Relaxed surfaces of Rh2MnGe (Fm-3m)

Miller indices refer to the conventional cell with roughly a = 6.0 Å. A slab's termination, or an adsorbate's site, needn't be the most stable one. Unless it was free, the lattice is the bulk crystal's, which may come from another functional.

A (110) slab with CH3 added as an adsorbate (CGe8H3Mn8Rh16, net moment 34.9 μB), relaxed in RPBE with the first 16 atoms held:
36
Lattice="4.3281 6.1208 0 -4.3281 6.1208 0 0 0 20.8321" pbc="T T F"
Mn 0 0 5.766
Mn 0 6.121 5.766
Ge 0 3.06 5.877
Ge 0 9.181 5.877
Rh -2.164 4.532 6.063
Rh 2.164 4.532 6.063
Rh -2.164 7.709 6.063
Rh 2.164 7.709 6.063
Rh 0 1.528 8.094
Mn -2.164 3.06 8.118
Mn 2.164 3.06 8.118
Rh 0 4.593 8.094
Ge -2.164 6.121 8.064
Ge 2.164 6.121 8.064
Rh 0 7.649 8.094
Rh 0 10.714 8.094
Mn -0.001 0 10.215
Rh -2.165 4.58 10.243
Rh 2.164 4.584 10.234
Mn -0.001 6.121 10.215
Rh -2.164 7.658 10.234
Rh 2.164 7.662 10.243
Ge -0.017 3.06 10.264
Ge 0.016 9.181 10.264
Rh -0.009 1.481 12.263
Rh -0.009 4.64 12.263
Rh 0.007 7.601 12.262
Rh 0.007 10.762 12.262
Ge -2.165 6.14 12.421
Ge 2.163 6.102 12.421
Mn 2.163 3.06 12.545
Mn 2.162 9.181 12.776
C 2.123 9.181 14.809
H 1.076 9.181 15.147
H -1.697 3.961 15.182
H 2.631 8.28 15.182

A (110) slab with CH3 added as an adsorbate (CGe8H3Mn8Rh16, net moment 35.5 μB), relaxed in RPBE with the first 16 atoms held:
36
Lattice="4.3281 6.1208 0 -4.3281 6.1208 0 0 0 20.8321" pbc="T T F"
Mn 0 0 5.766
Mn 0 6.121 5.766
Ge 0 3.06 5.877
Ge 0 9.181 5.877
Rh -2.164 4.532 6.063
Rh 2.164 4.532 6.063
Rh -2.164 7.709 6.063
Rh 2.164 7.709 6.063
Rh 0 1.528 8.094
Mn -2.164 3.06 8.118
Mn 2.164 3.06 8.118
Rh 0 4.593 8.094
Ge -2.164 6.121 8.064
Ge 2.164 6.121 8.064
Rh 0 7.649 8.094
Rh 0 10.714 8.094
Rh -2.134 4.602 10.235
Rh 2.151 4.593 10.236
Mn -4.324 6.122 10.203
Mn 0.001 6.11 10.236
Rh 2.155 7.662 10.232
Ge 0.001 3.059 10.27
Rh -2.161 7.665 10.251
Ge -0.003 9.184 10.267
Rh -0.004 10.767 12.247
Rh -0.005 1.455 12.26
Rh -0.007 7.577 12.272
Rh -0.025 4.53 12.375
Ge -2.167 6.087 12.443
Ge 2.171 6.123 12.382
Mn 2.148 3.062 12.615
Mn 2.134 9.174 12.557
C 0.598 3.984 14.421
H 1.645 3.687 14.668
H -0.052 3.224 14.871
H 0.457 4.937 14.946
